Relaxed structures: MoS2 on ZrNCl

In the stack, the two sheets are strained by up to about 3% to share a cell.

The stack (Cl6Mo4N6S8Zr6), relaxed in r2SCAN+rVV10:
30
Lattice="6.297 0 0 -3.1485 5.4533 0 0 0 26.7331" pbc="T T F"
Cl 4.199 0 7.019
Cl 1.05 1.818 7.019
Cl -2.098 3.635 7.019
Zr 0.001 0 8.813
Zr 3.149 1.818 8.812
Zr 0 3.635 8.813
N 2.099 0 9.261
N -1.049 1.818 9.261
N 2.099 3.635 9.261
N 0 0 10.973
N 3.15 1.818 10.971
N 0 3.635 10.973
Zr 2.1 0.001 11.42
Zr -1.049 1.817 11.42
Zr 2.1 3.635 11.42
Cl 4.195 0.002 13.215
Cl 1.056 1.816 13.21
Cl 4.197 3.634 13.217
S 0.303 1.989 16.617
S 3.456 1.987 16.608
S -1.264 4.718 16.611
S 1.886 4.711 16.613
Mo 0.31 0.17 18.178
Mo 3.459 0.17 18.176
Mo -1.267 2.898 18.177
Mo 1.883 2.896 18.177
S 0.309 1.988 19.743
S 3.458 1.987 19.742
S -1.264 4.715 19.742
S 1.884 4.714 19.742
